Relaxed point defects in AsP4In5 (I-4)

Each is one defect in a periodic cell, named by the atoms that it adds and removes. Nearby atoms may have rearranged, and its site needn't be the most stable one. Unless it was free, the lattice is the bulk crystal's, which may come from another functional.

One interstitial P atom (As5In25P21, charge -3), relaxed in r2SCAN+rVV10:
51
Lattice="0 9.3656 -5.9246 9.3656 0 -5.9246 -4.6828 -4.6828 -8.8869" pbc="T T T"
P 3.782 1.835 -17.784
In -0.025 4.607 -16.418
In 1.924 0.949 -16.273
In 5.679 2.735 -16.317
P 2.828 -0.962 -14.855
As 4.624 4.709 -14.936
P 0.947 2.81 -14.839
In 6.47 5.972 -13.562
In 0.922 -1.903 -13.423
In 4.732 -0.063 -13.396
In -0.939 1.876 -13.371
In -2.751 5.603 -13.355
In 2.878 3.573 -13.319
P 7.4 4.243 -12.108
P 1.848 -3.768 -11.942
P 5.74 -1.858 -11.907
P -1.84 3.732 -11.86
As 0.134 0.048 -11.819
P 3.914 1.796 -11.833
P 1.959 5.405 -11.845
P 5.506 7.577 -11.836
P -3.453 -1.655 -11.502
In 3.762 -2.75 -10.578
In 5.927 2.769 -10.483
In -0.001 4.701 -10.354
In 3.723 6.519 -10.383
In 7.471 8.359 -10.394
In 2.025 1.017 -10.286
In -1.634 -0.816 -10.068
P -0.918 6.713 -9.052
P 2.84 -1.025 -8.973
P 2.746 8.405 -8.957
P -0.857 -2.961 -8.93
As 4.743 4.615 -8.911
P 0.936 2.855 -8.848
P 6.253 0.825 -8.703
P -2.704 1.054 -8.731
In 1.126 -2.267 -7.577
In 8.38 1.931 -7.648
In 2.793 3.782 -7.37
In 0.93 7.426 -7.435
In 4.409 0.046 -7.254
In -0.889 2.051 -7.169
As 0.251 -0.293 -6.275
As 9.339 0.036 -5.996
P 1.828 5.613 -5.885
P 3.568 1.934 -5.811
In -1.767 -0.659 -4.546
P -0.878 1.946 -4.504
In -0.036 4.519 -4.406
In 1.642 1.051 -4.323

One interstitial P atom (As5In25P21, charge +2, atomic moments summing to 0.5 μB), loosely relaxed in r2SCAN+rVV10:
51
Lattice="0 9.3656 -5.9246 9.3656 0 -5.9246 -4.6828 -4.6828 -8.8869" pbc="T T T"
P 3.795 1.898 -17.743
In 5.705 2.792 -16.307
In 0.029 4.697 -16.284
In 1.963 0.979 -16.242
As 4.674 -4.646 -14.81
P 2.817 -0.931 -14.811
P 0.944 2.828 -14.829
As 4.648 4.673 -14.837
In 0.976 -1.895 -13.353
In -0.938 1.898 -13.416
In 4.661 -0.036 -13.32
In 2.773 3.688 -13.312
In -2.771 5.652 -13.311
In 6.36 5.745 -13.237
As -0.033 0.005 -11.853
P 3.729 1.843 -11.854
P -1.868 3.734 -11.907
P 7.594 3.784 -11.885
P 1.953 5.629 -11.893
P 1.863 -3.725 -11.839
P 5.613 -1.881 -11.841
P 5.61 7.617 -11.775
In 0.036 4.684 -10.598
In 3.708 -2.753 -10.407
In 1.898 0.892 -10.365
In 5.594 2.734 -10.406
In 3.73 6.634 -10.374
In -1.903 -0.98 -10.319
In 7.509 8.443 -10.281
P -0.922 -2.826 -8.883
P 2.844 -0.907 -8.863
P -2.86 0.9 -8.885
P 6.566 0.936 -8.885
As 4.764 4.72 -8.928
P 2.85 8.469 -8.875
P 0.898 2.87 -8.82
P -0.896 6.452 -8.816
P -0.424 4.444 -7.716
In 0.984 -1.941 -7.482
In 4.686 0.055 -7.396
In -0.993 1.614 -7.381
In 8.415 1.938 -7.44
In 2.889 3.75 -7.374
In 1.011 7.541 -7.414
P 1.873 5.626 -5.964
P 3.77 1.89 -5.911
As 0.076 -0.127 -5.818
In -1.958 -0.972 -4.401
In 1.958 0.999 -4.377
In 0.077 4.733 -4.37
P 0.944 2.828 -2.948

One interstitial P atom (As5In25P21, charge -2, atomic moments summing to 0.5 μB), loosely relaxed in r2SCAN+rVV10:
51
Lattice="0 9.3656 -5.9246 9.3656 0 -5.9246 -4.6828 -4.6828 -8.8869" pbc="T T T"
P 3.788 1.834 -17.779
In -0.026 4.625 -16.39
In 1.929 0.949 -16.27
In 5.669 2.763 -16.32
As 4.655 4.714 -14.878
P 2.822 -0.953 -14.83
P 0.95 2.811 -14.837
In 6.457 6.014 -13.465
In 0.934 -1.9 -13.386
In 4.717 -0.067 -13.368
In -0.928 1.887 -13.362
In 2.875 3.565 -13.311
In -2.738 5.603 -13.328
P 7.383 4.219 -12.049
P 1.858 -3.749 -11.892
P 5.714 -1.872 -11.893
As 0.077 0.029 -11.805
P 3.859 1.768 -11.819
P -1.831 3.736 -11.847
P 1.977 5.387 -11.805
P 5.513 7.657 -11.802
In 3.764 -2.748 -10.513
In 5.864 2.754 -10.513
In 3.744 6.539 -10.371
In 1.966 0.987 -10.269
In -0.008 4.705 -10.339
In 7.484 8.384 -10.342
In -1.74 -0.862 -10.116
P -0.931 6.689 -9.004
P -0.859 -2.929 -8.908
P 2.862 -0.993 -8.922
As 4.749 4.619 -8.916
P 2.756 8.415 -8.946
P 6.371 0.871 -8.772
P -2.757 1.03 -8.774
P 0.945 2.866 -8.847
In 8.396 1.925 -7.567
In 1.174 -2.318 -7.55
In 2.793 3.812 -7.371
In 0.93 7.46 -7.433
In 4.499 0.12 -7.292
In -0.946 2.087 -7.306
As 0.218 -0.301 -6.332
As 9.351 0.034 -5.952
P 1.843 5.647 -5.896
P 3.609 1.967 -5.836
P -0.834 1.843 -4.768
In -1.765 -0.752 -4.579
In -0.011 4.552 -4.451
In 1.705 0.984 -4.425
P 1.14 2.94 -2.719

One interstitial As atom (As6In25P20, charge +1), relaxed in r2SCAN+rVV10:
51
Lattice="0 9.3656 -5.9246 9.3656 0 -5.9246 -4.6828 -4.6828 -8.8869" pbc="T T T"
P 3.655 1.89 -17.801
In 1.766 0.973 -16.377
In 5.519 2.703 -16.289
In 0.123 4.893 -16.095
P 2.712 -0.914 -14.892
P 0.863 2.797 -14.851
As 4.646 4.651 -14.773
In 0.941 -1.891 -13.355
In 4.611 -0.099 -13.383
In -1.002 1.863 -13.382
In 2.779 3.502 -13.352
In -2.763 5.636 -13.305
In 6.582 5.566 -13.272
P 5.599 -1.896 -11.861
P 3.711 1.709 -11.852
P -2.061 3.636 -11.902
P 7.537 3.707 -11.85
P 1.658 5.268 -11.915
P 5.84 7.64 -11.929
P 1.892 -3.693 -11.829
As -0.022 -0.007 -11.837
In 5.669 2.626 -10.554
In 3.752 -2.776 -10.369
In -0.265 4.475 -10.378
In -1.882 -0.931 -10.254
In 1.878 0.878 -10.281
In 4.051 7.531 -10.278
In 7.616 8.55 -10.323
As 2.58 5.544 -9.807
P 6.577 0.92 -8.93
P 0.863 2.721 -8.871
As 4.58 4.389 -8.947
P -0.961 6.471 -8.906
P 2.854 -0.967 -8.817
P -2.88 0.919 -8.839
P -0.854 -2.689 -8.701
P 2.824 8.871 -8.595
In 4.724 0.063 -7.456
In 8.389 1.937 -7.462
In 1.005 7.384 -7.532
In -0.978 1.802 -7.406
In 1.076 -1.898 -7.251
In 2.695 3.544 -7.279
P 1.85 5.564 -5.964
As 0.034 -0.006 -5.789
P 3.741 1.77 -5.84
In -1.935 -1.027 -4.397
In -0.026 4.754 -4.448
In 1.827 1.153 -4.295
P 0.899 2.991 -2.88
As 0.084 0.024 -0.101

One interstitial As atom (As6In25P20, charge +3), relaxed in r2SCAN+rVV10:
51
Lattice="0 9.3656 -5.9246 9.3656 0 -5.9246 -4.6828 -4.6828 -8.8869" pbc="T T T"
P 3.815 1.753 -17.759
In 5.686 2.76 -16.375
In 1.888 0.965 -16.323
In -0.014 4.603 -16.29
P 2.85 -1.047 -14.809
P 0.99 2.793 -14.826
As 4.735 4.607 -14.8
As 3.772 -2.853 -13.377
In 0.771 -1.885 -13.373
In 4.742 0.166 -13.37
In -0.93 1.893 -13.418
In -2.563 5.56 -13.352
In 2.793 3.727 -13.293
In 6.618 5.587 -13.281
P 5.595 -1.899 -11.951
P 1.949 -3.756 -11.902
P -1.799 3.702 -11.863
P 7.533 3.704 -11.871
P 1.88 5.596 -11.859
P 5.614 7.453 -11.883
As -0.001 0.031 -11.842
P 3.739 1.873 -11.845
In 5.665 2.756 -10.45
In -1.906 -0.981 -10.363
In 0.051 4.638 -10.386
In 3.757 6.523 -10.425
In 1.929 0.945 -10.332
In 7.438 8.187 -10.33
In 3.774 -2.793 -10.231
P -0.833 -2.815 -8.972
P 6.499 0.863 -8.964
P 2.842 -0.912 -8.872
P -2.771 0.928 -8.949
P 0.957 2.8 -8.904
As 4.7 4.617 -8.892
P -0.949 6.478 -8.917
P 2.856 8.397 -8.935
In 8.416 1.848 -7.671
In 1.039 7.281 -7.589
In -0.933 1.901 -7.486
In 1.013 -1.941 -7.45
In 4.712 -0.031 -7.401
In 2.778 3.682 -7.386
As -0.004 -0.033 -5.996
P 3.704 1.793 -5.964
As 0.023 9.313 -5.952
P 1.885 5.586 -5.936
In 0.024 4.62 -4.495
In -1.817 -0.982 -4.416
In 1.885 0.889 -4.448
P 0.989 2.787 -3.022

One interstitial As atom (As6In25P20, charge -1), loosely relaxed in r2SCAN+rVV10:
51
Lattice="0 9.3656 -5.9246 9.3656 0 -5.9246 -4.6828 -4.6828 -8.8869" pbc="T T T"
P 3.665 1.945 -17.8
In 5.62 2.745 -16.381
In 1.943 0.872 -16.278
In 0.19 4.837 -16.227
P 0.845 2.722 -14.924
As 4.541 4.585 -14.864
P 2.86 -1.003 -14.836
In 0.959 -1.872 -13.394
In 4.708 -0.065 -13.361
In -1.025 1.874 -13.425
In 2.657 3.546 -13.379
In -2.745 5.596 -13.396
In 6.389 5.531 -13.32
P 1.93 -3.678 -11.905
P 5.69 -1.898 -11.9
As -0.043 -0.004 -11.872
P 3.72 1.759 -11.887
P -1.892 3.706 -11.909
P 7.43 3.718 -11.88
P 1.869 5.439 -11.936
P 5.619 7.448 -11.851
In 5.659 2.582 -10.455
In 3.875 6.241 -10.468
In 3.796 -2.771 -10.444
In -0.015 4.617 -10.426
In 7.452 8.479 -10.398
In -1.912 -0.974 -10.285
In 1.893 0.889 -10.335
As 2.023 7.733 -9.652
P 2.835 -0.98 -8.891
P 6.554 0.798 -8.899
P -2.838 0.954 -8.898
P 0.914 2.773 -8.925
As 4.777 4.45 -8.87
P -1.159 6.334 -8.92
P -0.818 -2.703 -8.75
In 8.42 1.828 -7.486
In 0.78 7.13 -7.48
In 4.676 -0.079 -7.403
In -0.974 1.882 -7.444
In 2.754 3.657 -7.415
In 1.045 -1.85 -7.269
P 3.799 1.845 -5.969
As 0.032 9.248 -6.024
P 1.805 5.48 -5.907
As 0.088 0.125 -5.832
In -0.171 4.773 -4.46
In -1.82 -1.04 -4.432
In 1.974 1.309 -4.327
P 0.807 3.059 -2.918
P 2.567 0.087 -2.214

One interstitial As atom (As6In25P20, charge -3), relaxed in r2SCAN+rVV10:
51
Lattice="0 9.3656 -5.9246 9.3656 0 -5.9246 -4.6828 -4.6828 -8.8869" pbc="T T T"
P 3.746 1.871 -17.831
In 5.711 2.805 -16.466
In 1.877 0.876 -16.392
In 0.173 4.86 -16.079
P 0.959 2.702 -14.922
As 4.712 4.597 -14.883
P 2.817 -0.941 -14.835
In -0.949 1.871 -13.472
In 2.918 3.322 -13.501
In 0.959 -1.918 -13.363
In 4.767 -0.141 -13.363
In -2.744 5.586 -13.339
In 6.236 5.745 -13.046
P 2.17 5.266 -12.253
As -0.004 0.007 -11.864
P 3.812 1.639 -11.853
P -1.741 3.729 -11.936
As 9.342 9.336 -11.866
P 1.947 -3.668 -11.788
P 5.729 -1.923 -11.832
P 7.361 3.844 -11.804
P 5.403 7.644 -11.651
In 0.197 4.842 -10.591
In 5.631 2.659 -10.397
As 0.924 7.405 -10.395
In 3.812 -2.726 -10.341
In -1.882 -0.953 -10.288
In 1.889 0.963 -10.302
In 3.468 6.617 -10.321
In 7.414 8.455 -10.313
P -2.86 0.987 -8.956
P 0.935 2.95 -9.01
As 4.607 4.613 -8.959
P 6.565 0.86 -8.869
P 2.817 -0.901 -8.827
P -0.843 -2.683 -8.719
P -1.304 6.342 -8.654
P 3.01 8.617 -8.537
In -1.068 2.234 -7.608
In 0.827 7.413 -7.582
In 4.665 0.072 -7.368
In 8.404 1.896 -7.446
In 2.733 3.701 -7.356
In 1.036 -1.829 -7.177
As -0.132 0.435 -6.075
P 1.801 5.621 -5.974
P 3.69 1.879 -5.858
In -0.026 4.654 -4.475
In -1.729 -1.042 -4.381
In 1.864 0.846 -4.309
P 0.944 2.845 -2.927

One interstitial As atom (As6In25P20, charge +2, atomic moments summing to 0.5 μB), loosely relaxed in r2SCAN+rVV10:
51
Lattice="0 9.3656 -5.9246 9.3656 0 -5.9246 -4.6828 -4.6828 -8.8869" pbc="T T T"
P 3.664 1.844 -17.758
In 5.507 2.732 -16.269
In 0.035 4.731 -16.255
In 1.878 1.01 -16.164
P 2.808 -0.938 -14.819
P 0.896 2.865 -14.752
As 4.657 4.698 -14.776
In 4.679 -0.007 -13.35
In -0.969 1.861 -13.358
In -2.843 5.672 -13.372
In 1.026 -1.902 -13.294
In 2.777 3.701 -13.259
In 6.613 5.63 -13.33
P -2.122 3.655 -11.972
P 5.805 7.601 -11.967
P 5.595 -1.861 -11.871
P 3.749 1.835 -11.861
P 1.904 -3.759 -11.818
As 0 -0.004 -11.82
P 7.516 3.811 -11.827
P 1.885 5.588 -11.761
In 5.627 2.788 -10.476
In -0.428 4.693 -10.538
In 3.967 6.893 -10.508
In 3.74 -2.762 -10.385
In -1.88 -0.947 -10.272
In 1.936 0.936 -10.343
In 7.559 8.46 -10.318
As 2.143 4.962 -9.421
P -0.983 6.598 -8.958
P 2.826 -0.936 -8.856
P -2.815 0.956 -8.87
P 6.537 1.005 -8.932
P 0.982 2.88 -8.944
As 4.635 4.682 -8.908
P -0.903 -2.81 -8.828
P 2.868 8.462 -8.845
In 4.721 0.026 -7.482
In 8.396 1.909 -7.452
In 1.001 7.337 -7.52
In 0.944 -1.831 -7.386
In -0.992 1.984 -7.417
In 2.845 3.545 -7.036
As 0.026 9.319 -6.035
As 0.011 0.09 -5.906
P 1.839 5.563 -5.883
P 3.843 1.696 -5.773
In -1.957 -0.883 -4.46
In -0.009 4.682 -4.371
In 1.882 0.974 -4.303
P 0.952 2.854 -2.896

One interstitial As atom (As6In25P20, charge -2, atomic moments summing to 0.6 μB), loosely relaxed in r2SCAN+rVV10:
51
Lattice="0 9.3656 -5.9246 9.3656 0 -5.9246 -4.6828 -4.6828 -8.8869" pbc="T T T"
P 3.762 1.9 -17.788
In 1.889 0.895 -16.37
In 5.727 2.804 -16.407
In 0.074 4.847 -16.148
P 0.912 2.733 -14.938
P 2.827 -0.931 -14.833
As 4.723 4.618 -14.843
In -0.964 1.86 -13.473
In 2.892 3.313 -13.52
In 0.973 -1.898 -13.36
In 4.764 -0.126 -13.356
In -2.755 5.606 -13.323
In 6.271 5.805 -13.042
P 2.242 5.333 -12.283
As -0.002 0.016 -11.863
P 3.803 1.667 -11.853
P -1.768 3.718 -11.949
As 9.345 9.351 -11.859
P 1.906 -3.666 -11.78
P 5.684 -1.926 -11.827
P 7.375 3.884 -11.794
P 5.435 7.687 -11.638
In 0.197 4.673 -10.62
As 0.919 7.142 -10.511
In 5.633 2.688 -10.409
In 3.78 -2.751 -10.329
In -1.879 -0.928 -10.286
In 1.9 0.945 -10.309
In 3.544 6.608 -10.32
In 7.438 8.478 -10.285
P 0.937 2.885 -8.966
P 6.561 0.884 -8.88
P -2.823 0.988 -8.904
As 4.628 4.624 -8.943
P 2.839 -0.897 -8.833
P -0.872 -2.7 -8.747
P -1.269 6.367 -8.686
P 2.904 8.588 -8.64
In 0.815 7.409 -7.554
In -1.043 2.199 -7.501
In 4.672 0.091 -7.367
In 8.406 1.904 -7.449
In 2.739 3.726 -7.365
In 1.033 -1.853 -7.272
As -0.095 0.328 -6.005
P 1.791 5.621 -5.972
P 3.712 1.914 -5.876
In -1.794 -1.05 -4.38
In -0.028 4.692 -4.446
In 1.883 0.94 -4.337
P 0.944 2.877 -2.918

One interstitial In atom (As5In26P20, charge +3), relaxed in r2SCAN+rVV10:
51
Lattice="0 9.3656 -5.9246 9.3656 0 -5.9246 -4.6828 -4.6828 -8.8869" pbc="T T T"
P 3.748 1.842 -17.753
In 5.637 2.728 -16.322
In 1.936 0.941 -16.229
In 0.092 4.703 -16.235
As 4.67 -4.64 -14.767
P 2.826 -0.939 -14.793
P 0.923 2.801 -14.803
As 4.703 4.681 -14.838
In 0.972 -1.911 -13.368
In 2.843 3.613 -13.363
In 4.668 -0.009 -13.322
In -0.936 1.872 -13.339
In -2.767 5.625 -13.259
In 6.525 5.569 -13.213
P 1.85 -3.764 -11.864
P 5.579 -1.887 -11.869
P -1.893 3.704 -11.866
P 1.888 5.603 -11.865
P 5.697 7.538 -11.872
As 0.01 -0.029 -11.84
P 3.761 1.842 -11.828
P 7.535 3.729 -11.809
In 3.706 -2.8 -10.428
In 5.649 2.749 -10.404
In -0.029 4.462 -10.377
In 3.947 6.51 -10.402
In 0.945 7.468 -10.363
In -1.895 -0.954 -10.331
In 7.278 -0.93 -10.304
In 1.919 0.911 -10.35
In 7.497 8.392 -10.283
P -0.987 -2.858 -8.91
P 2.874 -0.943 -8.914
P -2.836 0.9 -8.876
P -0.918 6.499 -8.881
P 2.83 8.407 -8.884
P 6.533 0.956 -8.843
P 0.99 2.748 -8.848
As 4.723 4.627 -8.842
In 0.959 -1.92 -7.631
In -1.03 2.01 -7.538
In 4.679 -0.007 -7.401
In 8.402 1.921 -7.42
In 2.793 3.718 -7.348
In 0.965 7.442 -7.217
As -0.028 0.011 -5.942
P 3.786 1.857 -5.939
P 1.889 5.554 -5.868
In 1.963 1.118 -4.388
In 0.012 4.685 -4.401
P 0.916 2.846 -2.912

One interstitial In atom (As5In26P20, charge +1), relaxed in r2SCAN+rVV10:
51
Lattice="0 9.3656 -5.9246 9.3656 0 -5.9246 -4.6828 -4.6828 -8.8869" pbc="T T T"
P 3.755 1.851 -17.768
In 1.854 1.078 -16.27
In 5.632 2.777 -16.328
In -0.053 4.697 -16.295
P 0.907 2.891 -14.786
As 4.674 4.677 -14.814
P 2.728 -0.725 -14.711
In 0.967 -1.872 -13.29
In 4.674 0.099 -13.314
In -0.9 1.906 -13.311
In 2.775 3.745 -13.277
In -2.775 5.584 -13.325
In 6.594 5.615 -13.304
P 5.425 -1.943 -11.985
P 1.816 -3.775 -11.851
P 7.519 3.747 -11.858
P 1.851 5.631 -11.857
P 5.64 7.486 -11.864
As 9.346 9.319 -11.856
As -0.002 0.004 -11.778
P 3.743 1.902 -11.811
P -1.866 3.74 -11.842
In 7.258 -1.071 -10.556
In 3.647 -2.817 -10.387
In 5.647 2.809 -10.404
In 0.006 4.672 -10.387
In 3.723 6.615 -10.448
In -1.938 -0.939 -10.296
In 1.93 0.962 -10.298
In 7.444 8.387 -10.314
P -0.956 -2.808 -8.884
P 2.842 -0.937 -8.888
P 6.599 0.947 -8.932
P -2.83 0.957 -8.87
P 0.952 2.839 -8.884
As 4.699 4.739 -8.92
P -0.947 6.527 -8.915
P 2.788 8.414 -8.891
In 0.967 -1.923 -7.475
In 4.771 -0.064 -7.473
In -0.941 1.925 -7.462
In 2.838 3.706 -7.427
In 1.043 7.174 -7.284
In 8.295 2.128 -7.239
P 3.955 1.888 -6.056
As 0.017 0.002 -5.966
P 1.955 5.429 -5.78
In 2.133 1.054 -4.595
In -0.031 4.629 -4.388
In -0.002 -0.015 -2.963
P 0.936 2.782 -2.929

One interstitial In atom (As5In26P20, charge +2, atomic moments summing to 0.6 μB), relaxed in r2SCAN+rVV10:
51
Lattice="0 9.3656 -5.9246 9.3656 0 -5.9246 -4.6828 -4.6828 -8.8869" pbc="T T T"
P 3.766 1.847 -17.77
In 1.86 1.073 -16.28
In 5.641 2.779 -16.328
In -0.041 4.707 -16.283
P 0.918 2.886 -14.795
As 4.685 4.681 -14.816
P 2.732 -0.73 -14.711
In 0.967 -1.878 -13.288
In 4.684 0.1 -13.316
In -0.888 1.921 -13.308
In 2.79 3.738 -13.281
In -2.754 5.589 -13.342
In 6.581 5.642 -13.293
P 5.421 -1.955 -11.994
P 1.822 -3.785 -11.862
P 7.514 3.757 -11.87
P 1.854 5.618 -11.854
As -0.01 0.001 -11.787
P 3.741 1.89 -11.807
P -1.869 3.752 -11.844
P 5.623 7.494 -11.845
In 7.232 -1.085 -10.56
In 3.638 -2.818 -10.379
In 5.652 2.814 -10.42
In 0.003 4.684 -10.388
In 3.705 6.602 -10.436
In -1.93 -0.952 -10.296
In 1.914 0.965 -10.302
In 7.446 8.375 -10.322
P -0.935 -2.796 -8.878
P 2.838 -0.926 -8.886
P -2.826 0.95 -8.879
P 6.615 0.935 -8.934
P 0.933 2.841 -8.885
As 4.698 4.728 -8.914
P -0.938 6.569 -8.905
P 2.766 8.426 -8.878
In 0.985 -1.925 -7.451
In 4.768 -0.072 -7.468
In -0.954 1.929 -7.456
In 2.818 3.713 -7.436
In 1.055 7.165 -7.268
In 8.286 2.141 -7.243
P 3.949 1.896 -6.066
As -0.019 9.33 -5.964
As 0.007 -0.001 -5.929
P 1.958 5.431 -5.766
In 2.15 1.051 -4.605
In -0.045 4.621 -4.396
In -0.004 -0.017 -2.962
P 0.932 2.748 -2.937

In in place of one P atom (As5In26P19, charge -2), loosely relaxed in r2SCAN+rVV10:
50
Lattice="0 9.3656 -5.9246 9.3656 0 -5.9246 -4.6828 -4.6828 -8.8869" pbc="T T T"
P 3.738 1.851 -17.796
In 0.042 4.607 -16.387
In 5.579 2.796 -16.304
In 1.971 0.87 -16.242
P 0.988 2.753 -14.893
P 2.876 -0.99 -14.787
As 4.616 4.724 -14.821
In -0.93 1.97 -13.428
In 0.972 -1.89 -13.336
In 4.71 -0.03 -13.289
In 2.743 3.691 -13.304
In 6.563 5.65 -13.344
In -2.818 5.629 -13.195
P 1.906 -3.779 -11.917
As -0.002 0.082 -11.902
P 7.473 3.775 -11.891
P 5.599 7.486 -11.872
P 5.551 -1.865 -11.752
P 3.742 1.845 -11.839
P -1.904 3.686 -11.8
P 1.879 5.558 -11.823
In 3.623 -2.709 -10.359
In -1.942 -0.829 -10.352
In 5.649 2.755 -10.42
In -0.02 4.654 -10.384
In 3.741 6.505 -10.433
In 7.464 8.382 -10.391
In 1.891 0.961 -10.314
P 2.846 8.359 -8.982
In -0.942 -2.829 -8.921
P 6.59 0.957 -8.874
P 0.925 2.83 -8.862
As 4.72 4.643 -8.868
P -0.933 6.534 -8.908
P 2.844 -0.854 -8.813
P -2.881 1.018 -8.85
In 0.992 7.458 -7.497
In 1 -1.884 -7.363
In 4.732 0.039 -7.398
In -0.965 1.891 -7.426
In 8.488 1.891 -7.445
In 2.786 3.714 -7.356
P 3.766 1.872 -5.895
P 1.866 5.628 -5.949
As 0.014 9.313 -5.938
As 0.033 0.052 -5.849
In -0.029 4.705 -4.503
In -1.911 -0.949 -4.409
In 1.927 1.001 -4.335
P 0.916 2.919 -2.999

In in place of one P atom (As5In26P19, charge -1, atomic moments summing to 0.6 μB), loosely relaxed in r2SCAN+rVV10:
50
Lattice="0 9.3656 -5.9246 9.3656 0 -5.9246 -4.6828 -4.6828 -8.8869" pbc="T T T"
P 3.738 1.844 -17.778
In 0.023 4.637 -16.494
In 5.606 2.741 -16.296
In 1.926 0.931 -16.24
P 0.934 2.838 -14.88
P 2.865 -0.938 -14.803
As 4.641 4.672 -14.809
In 0.989 -1.893 -13.369
In -0.961 1.979 -13.422
In 4.702 -0.039 -13.282
In 2.74 3.699 -13.296
In 6.57 5.641 -13.331
In -2.859 5.632 -13.175
P 1.928 -3.763 -11.928
As 0.055 0.087 -11.916
P 7.479 3.76 -11.883
P 5.602 7.479 -11.862
P 3.751 1.852 -11.846
P -1.905 3.695 -11.794
P 1.863 5.57 -11.831
P 5.542 -1.862 -11.734
In -1.923 -0.815 -10.482
In 5.651 2.759 -10.411
In -0.015 4.655 -10.376
In 3.735 6.5 -10.44
In 7.467 8.364 -10.384
In 3.644 -2.747 -10.333
In 1.931 0.959 -10.295
P 2.815 8.353 -8.989
In -0.941 -2.834 -8.888
P 6.589 0.96 -8.87
P 0.935 2.824 -8.867
As 4.705 4.65 -8.868
P -0.936 6.528 -8.9
P 2.873 -0.871 -8.81
P -2.831 0.929 -8.844
In 0.97 7.461 -7.481
In 1.019 -1.848 -7.355
In 4.746 0.037 -7.385
In -0.946 1.893 -7.425
In 8.464 1.907 -7.428
In 2.78 3.719 -7.352
P 3.766 1.873 -5.898
P 1.855 5.628 -5.939
As -0.005 9.326 -5.931
As 0.018 0.052 -5.845
In -0.034 4.704 -4.495
In -1.914 -0.952 -4.393
In 1.928 0.987 -4.361
P 0.908 2.885 -3

In in place of one As atom (As4In26P20, charge -2), loosely relaxed in r2SCAN+rVV10:
50
Lattice="0 9.3656 -5.9246 9.3656 0 -5.9246 -4.6828 -4.6828 -8.8869" pbc="T T T"
P 3.699 1.812 -17.736
In 5.619 2.748 -16.357
In -0.084 4.736 -16.255
In 1.861 0.973 -16.217
P 2.79 -0.88 -14.791
P 0.877 2.858 -14.816
As 4.682 4.677 -14.831
In -0.998 1.888 -13.383
In 0.989 -1.938 -13.341
In 4.673 -0.014 -13.314
In 2.747 3.735 -13.333
In 6.619 5.645 -13.331
In -2.787 5.662 -13.226
P 3.719 1.881 -11.881
P 7.514 3.755 -11.873
P 1.835 5.598 -11.865
P 5.614 7.459 -11.86
P 1.805 -3.765 -11.779
P 5.644 -1.8 -11.776
As -0.006 -0.01 -11.849
P -1.846 3.713 -11.829
In 5.618 2.792 -10.452
In 3.721 6.574 -10.456
In 3.719 -2.77 -10.422
In 0.007 4.608 -10.379
In -1.919 -0.964 -10.317
In 1.914 0.942 -10.339
In 7.438 8.402 -10.294
P -0.914 6.482 -8.954
P 2.863 -0.918 -8.881
P -2.837 0.935 -8.875
P 6.532 1.018 -8.908
P 0.967 2.79 -8.867
As 4.674 4.681 -8.902
P 2.855 8.406 -8.937
P -0.933 -2.77 -8.817
In 8.425 1.975 -7.451
In 0.973 7.431 -7.49
In 0.991 -1.882 -7.447
In 4.752 -0.019 -7.41
In -0.952 1.894 -7.443
In 2.829 3.648 -7.35
P 1.893 5.556 -5.997
As 0.012 0.008 -5.902
P 3.792 1.803 -5.903
In 0.018 4.735 -4.487
In 1.92 0.973 -4.372
In -1.893 -0.92 -4.337
P 0.942 2.898 -3.012
In -0.001 -0.002 -0.012

In in place of one As atom (As4In26P20, charge -1, atomic moments summing to 0.6 μB), loosely relaxed in r2SCAN+rVV10:
50
Lattice="0 9.3656 -5.9246 9.3656 0 -5.9246 -4.6828 -4.6828 -8.8869" pbc="T T T"
In 4.677 4.671 -20.709
P 3.703 1.785 -17.708
In 5.628 2.746 -16.348
In 1.882 0.904 -16.198
In -0.059 4.692 -16.237
P 2.84 -0.973 -14.775
P 0.908 2.808 -14.804
As 4.674 4.67 -14.829
In -0.997 1.896 -13.385
In 0.978 -1.954 -13.337
In 4.688 -0.001 -13.312
In 2.757 3.727 -13.317
In 6.582 5.646 -13.314
In -2.783 5.736 -13.217
As 0.012 0.001 -11.862
P 3.731 1.874 -11.865
P -1.876 3.727 -11.861
P 7.502 3.757 -11.866
P 1.835 5.595 -11.86
P 1.803 -3.778 -11.776
P 5.626 -1.78 -11.758
P 5.598 7.476 -11.845
In 3.707 -2.772 -10.408
In 5.623 2.791 -10.437
In -0.012 4.606 -10.406
In 3.716 6.559 -10.444
In -1.871 -0.962 -10.308
In 1.917 0.949 -10.33
In 7.426 8.355 -10.254
P -0.967 6.467 -8.973
P 2.862 -0.913 -8.873
P -2.822 0.928 -8.88
P 6.55 1.003 -8.886
P 0.944 2.803 -8.878
As 4.674 4.677 -8.886
P 2.857 8.414 -8.933
P -0.906 -2.789 -8.823
In 8.482 1.997 -7.557
In 0.919 7.441 -7.599
In 0.997 -1.878 -7.435
In 4.737 0 -7.394
In -0.956 1.902 -7.44
In 2.78 3.708 -7.361
P 1.842 5.639 -5.994
As 0.014 0.014 -5.901
P 3.777 1.856 -5.928
In -0.001 4.738 -4.49
In -1.893 -0.915 -4.351
In 1.943 0.967 -4.403
P 1.008 2.908 -3.035
